Relaxed structures: Zn0.6875Cd0.3125Se/Zn0.875Mg0.125S0.3125Se0.6875 on Zn0.875Cd0.125Se(001)

Each layer is strained to the substrate's lattice, and an alloy is one quasirandom cell.

Bulk Zn0.875Mg0.125S0.3125Se0.6875, strained in its (001) plane (2 Mg, 5 S, 11 Se and 14 Zn atoms), relaxed in r2SCAN+rVV10:
32
Lattice="8.0695 0 0 0 8.0695 0 0 0 10.9069" pbc="T T T"
Zn 4.053 4.012 0.711
Zn 8.051 4.018 0.731
Zn 0.064 0.015 0.781
Zn 3.986 0.022 0.768
S 2.024 0.015 2.087
Se 6.057 0.021 2.084
Se 2.026 4.023 2.113
Se 6.042 4.016 2.129
Zn 2.06 6.139 3.413
Zn 2.006 1.934 3.462
Zn 6.058 1.991 3.502
Zn 6.002 6.079 3.451
S 4.037 1.934 4.706
S 8.06 1.992 4.749
S 4.03 6.151 4.722
Se 8.068 6.071 4.774
Mg 4.037 4.033 5.965
Zn 4.109 0.024 6.06
Zn 7.993 0.074 6.113
Zn 8.047 3.954 6.052
S 6.041 0.01 7.446
Se 2.028 0.055 7.388
Se 1.978 3.965 7.43
Se 6.08 4.029 7.497
Zn 6.058 1.938 8.816
Mg 2.015 6.054 8.846
Zn 6.072 6.135 8.813
Zn 2.013 1.995 8.851
Se 4.038 1.996 10.226
Se 8.068 1.993 10.243
Se 4.101 6.071 10.282
Se 8.017 6.074 10.299

A superlattice of the two layers (6 Cd, 2 Mg, 9 S, 39 Se and 40 Zn atoms), relaxed in r2SCAN:
96
Lattice="8.0695 0 0 0 8.0695 0 0 0 34.0751" pbc="T T T"
Zn 0.009 0.065 0.734
Zn 4.017 4.029 0.71
Cd 4.045 8.06 0.725
Zn 0.018 3.987 0.766
Se 1.914 0.011 2.242
Se 2.03 4.037 2.184
Se 6.042 4.039 2.167
Se 6.171 0.003 2.251
Zn 1.994 2.034 3.611
Zn 6.079 2.039 3.61
Zn 6.092 6.04 3.635
Zn 1.984 6.051 3.61
Se 4.033 1.934 4.96
Se 4.021 6.156 4.978
Se 0.007 2.035 5.059
Se 0.024 6.039 5.098
Zn 0.025 0.024 6.492
Zn 4.009 0.026 6.492
Zn 0.027 4.013 6.5
Cd 3.995 4.035 6.527
Se 6.053 0.004 7.862
Se 2.015 0.106 7.975
Se 6.171 4.04 7.966
Se 1.888 3.932 8.083
Zn 1.976 1.999 9.588
Cd 6.105 1.995 9.592
Cd 1.969 6.081 9.584
Cd 6.114 6.085 9.587
Se 3.934 2.117 11.068
Se 0.107 1.989 11.222
Se 4.042 5.949 11.183
Se 0.004 6.072 11.339
Zn 0.024 0.025 12.712
Cd 4.028 0.033 12.659
Zn 0.016 4.005 12.667
Zn 4.018 4.005 12.651
Se 2.022 4.024 14.101
Se 6.048 4.007 14.086
Se 1.932 0.005 14.225
Se 6.151 0.016 14.2
Zn 6.069 6.025 15.542
Zn 1.994 2.048 15.565
Zn 6.077 2.039 15.58
Zn 2.004 6.017 15.552
Se 4.023 2.014 16.949
Se 4.029 6.046 16.949
Se 0.012 2.035 17.007
Se 0.008 6.026 16.98
Zn 3.962 0.004 18.37
Zn 0.011 4.041 18.417
Zn 4.015 4.021 18.356
Zn 0.072 8.053 18.382
S 2.017 0.004 19.734
Se 6.049 0.001 19.697
Se 2.032 4.028 19.811
Se 6.029 4.03 19.769
Zn 2.003 1.922 21.134
Zn 6.053 1.984 21.133
Zn 2.058 6.146 21.104
Zn 5.991 6.082 21.118
S 4.043 1.927 22.379
S 8.047 1.989 22.424
S 4.03 6.144 22.417
Se 8.056 6.071 22.46
Mg 4.044 4.018 23.665
Zn 4.11 0.023 23.758
Zn 7.989 0.076 23.809
Zn 8.047 3.95 23.754
Se 2.027 0.054 25.094
Se 1.981 3.966 25.146
S 6.039 0.01 25.156
Se 6.08 4.027 25.215
Zn 6.054 1.932 26.544
Zn 6.069 6.139 26.544
Zn 2.015 1.989 26.577
Mg 2.01 6.061 26.572
Se 4.038 1.983 27.97
Se 8.065 1.966 27.981
Se 4.096 6.085 28.026
Se 8.015 6.1 28.04
Zn 8.047 4.016 29.336
Zn 4.059 4.012 29.354
Zn 0.051 0.016 29.492
Zn 3.992 0.023 29.462
Se 2.009 4.018 30.719
S 2.031 0.017 30.809
Se 6.043 0.026 30.837
Se 6.063 4.006 30.764
Zn 2.003 1.994 32.144
Zn 6.007 6.023 32.15
Zn 2.059 6.079 32.082
Zn 6.07 2.046 32.232
S 4.017 2.122 33.412
S 4.017 5.938 33.397
S 0.021 2.028 33.494
Se 0.017 6.055 33.48
